Relaxed surfaces of BaAg (Pnma)

Miller indices refer to the conventional cell with roughly a = 8.7 Å, b = 5.0 Å, c = 6.7 Å. A slab's termination, or an adsorbate's site, needn't be the most stable one. Unless it was free, the lattice is the bulk crystal's, which may come from another functional.

A (101) slab (8 Ag and 8 Ba atoms), relaxed in RPBE:
16
Lattice="5.125 0 0 0 11.2526 0 0 0 26.1896" pbc="T T F"
Ba 1.281 8.036 8.107
Ba 1.281 3.521 9.353
Ag 3.844 6.121 9.621
Ag 1.281 11.185 10.021
Ag 3.844 1.446 10.779
Ag 1.281 6.541 11.181
Ba 3.844 9.16 11.394
Ba 3.844 4.594 12.86
Ba 1.281 0.986 13.33
Ba 1.281 7.673 14.795
Ag 3.844 10.291 15.009
Ag 1.281 4.134 15.41
Ag 3.844 5.647 16.169
Ag 1.281 10.712 16.568
Ba 3.844 2.058 16.837
Ba 3.844 8.796 18.082

A (101) slab with N added as an adsorbate (16 Ag, 16 Ba and 1 N atoms), relaxed in RPBE with the first 16 atoms held:
33
Lattice="10.25 0 0 0 11.2526 0 0 0 26.1896" pbc="T T F"
Ba 1.281 8.036 6.857
Ba 6.406 8.036 6.857
Ba 1.281 3.521 8.103
Ba 6.406 3.521 8.103
Ag 3.844 6.121 8.371
Ag 8.969 6.121 8.371
Ag 1.281 11.185 8.771
Ag 6.406 11.185 8.771
Ag 3.844 1.446 9.529
Ag 8.969 1.446 9.529
Ag 1.281 6.541 9.931
Ag 6.406 6.541 9.931
Ba 3.844 9.16 10.144
Ba 8.969 9.16 10.144
Ba 3.844 4.594 11.61
Ba 8.969 4.594 11.61
Ba 6.406 0.944 12.087
Ba 1.281 0.982 12.093
Ba 6.406 7.674 13.579
Ba 1.281 7.663 13.831
Ag 3.892 10.323 13.768
Ag 8.92 10.323 13.768
Ag 6.406 4.071 14.115
Ag 1.281 4.086 14.15
Ag 3.935 5.519 14.934
Ag 8.878 5.519 14.934
Ag 1.281 10.826 15.322
Ag 6.406 10.747 15.356
Ba 3.816 2.059 15.599
Ba 8.997 2.059 15.599
N 1.281 8.592 16.188
Ba 3.505 8.635 16.956
Ba 9.308 8.635 16.956

A (101) slab (16 Ag and 16 Ba atoms), relaxed in RPBE with the first 16 atoms held:
32
Lattice="10.25 0 0 0 11.2526 0 0 0 26.1896" pbc="T T F"
Ba 1.281 8.036 6.857
Ba 6.406 8.036 6.857
Ba 1.281 3.521 8.103
Ba 6.406 3.521 8.103
Ag 3.844 6.121 8.371
Ag 8.969 6.121 8.371
Ag 1.281 11.185 8.771
Ag 6.406 11.185 8.771
Ag 3.844 1.446 9.529
Ag 8.969 1.446 9.529
Ag 1.281 6.541 9.931
Ag 6.406 6.541 9.931
Ba 3.844 9.16 10.144
Ba 8.969 9.16 10.144
Ba 3.844 4.594 11.61
Ba 8.969 4.594 11.61
Ba 1.281 0.972 12.083
Ba 6.406 0.975 12.082
Ba 6.406 7.667 13.547
Ba 1.281 7.665 13.556
Ag 3.843 10.286 13.772
Ag 8.97 10.286 13.772
Ag 1.281 4.122 14.158
Ag 6.406 4.122 14.16
Ag 3.846 5.638 14.92
Ag 8.967 5.638 14.92
Ag 1.281 10.702 15.329
Ag 6.406 10.705 15.327
Ba 3.84 2.053 15.593
Ba 8.972 2.053 15.593
Ba 3.847 8.789 16.837
Ba 8.966 8.789 16.837

A (102) slab with N added as an adsorbate (24 Ag, 24 Ba and 1 N atoms), relaxed in RPBE with the first 24 atoms held:
49
Lattice="10.25 0 0 0 19.09 0 0 0 23.6996" pbc="T T F"
Ag 1.281 6.111 6.976
Ag 6.406 6.111 6.976
Ag 1.281 1.27 7.085
Ag 6.406 1.27 7.085
Ba 1.281 14.118 7.149
Ba 6.406 14.118 7.149
Ba 1.281 9.582 7.2
Ba 6.406 9.582 7.2
Ba 3.844 3.738 7.417
Ba 8.969 3.738 7.417
Ba 3.844 18.006 7.751
Ba 8.969 18.006 7.751
Ag 3.844 7.241 8.055
Ag 8.969 7.241 8.055
Ag 3.844 11.938 8.156
Ag 8.969 11.938 8.156
Ag 1.281 11.957 9.848
Ag 6.406 11.957 9.848
Ag 1.281 16.822 9.914
Ag 6.406 16.822 9.914
Ba 1.281 6.068 10.327
Ba 6.406 6.068 10.327
Ba 1.281 1.351 10.522
Ba 6.406 1.351 10.522
Ba 3.832 14.401 10.673
Ba 8.981 14.401 10.673
Ba 3.842 9.698 10.871
Ba 8.97 9.698 10.871
Ag 3.928 17.952 11.137
Ag 8.884 17.952 11.137
Ag 3.854 3.857 11.317
Ag 8.958 3.857 11.317
Ag 6.406 3.855 13.009
Ag 1.281 4.078 13.002
Ag 6.406 8.564 13.145
Ag 1.281 8.553 13.157
N 1.281 0.618 13.295
Ba 6.406 16.825 13.401
Ba 1.281 17.224 13.365
Ba 1.281 12.051 13.792
Ba 6.406 12.087 13.779
Ba 3.415 1.535 13.998
Ba 9.397 1.535 13.998
Ba 3.862 6.222 13.983
Ba 8.95 6.222 13.983
Ag 3.829 14.546 14.141
Ag 8.983 14.546 14.141
Ag 3.844 9.698 14.224
Ag 8.968 9.698 14.224

A (102) slab (24 Ag and 24 Ba atoms), relaxed in RPBE with the first 24 atoms held:
48
Lattice="10.25 0 0 0 19.09 0 0 0 23.6996" pbc="T T F"
Ag 1.281 6.111 6.976
Ag 6.406 6.111 6.976
Ag 1.281 1.27 7.085
Ag 6.406 1.27 7.085
Ba 1.281 14.118 7.149
Ba 6.406 14.118 7.149
Ba 1.281 9.582 7.2
Ba 6.406 9.582 7.2
Ba 3.844 3.738 7.417
Ba 8.969 3.738 7.417
Ba 3.844 18.006 7.751
Ba 8.969 18.006 7.751
Ag 3.844 7.241 8.055
Ag 8.969 7.241 8.055
Ag 3.844 11.938 8.156
Ag 8.969 11.938 8.156
Ag 1.281 11.957 9.848
Ag 6.406 11.957 9.848
Ag 1.281 16.822 9.914
Ag 6.406 16.822 9.914
Ba 1.281 6.068 10.327
Ba 6.406 6.068 10.327
Ba 1.281 1.351 10.522
Ba 6.406 1.351 10.522
Ba 3.845 14.395 10.684
Ba 8.968 14.395 10.684
Ba 3.844 9.689 10.867
Ba 8.969 9.689 10.867
Ag 3.836 18.027 11.297
Ag 8.976 18.027 11.297
Ag 3.843 3.787 11.351
Ag 8.97 3.787 11.351
Ag 1.281 3.8 13.04
Ag 6.406 3.804 13.038
Ag 1.281 8.507 13.151
Ag 6.406 8.503 13.152
Ba 1.281 16.824 13.443
Ba 6.406 16.826 13.44
Ba 1.281 12.02 13.786
Ba 6.406 12.016 13.786
Ba 3.838 6.16 13.991
Ba 8.974 6.16 13.991
Ba 3.86 1.633 14.051
Ba 8.953 1.633 14.051
Ag 3.844 14.485 14.129
Ag 8.969 14.485 14.129
Ag 3.84 9.638 14.221
Ag 8.973 9.638 14.221
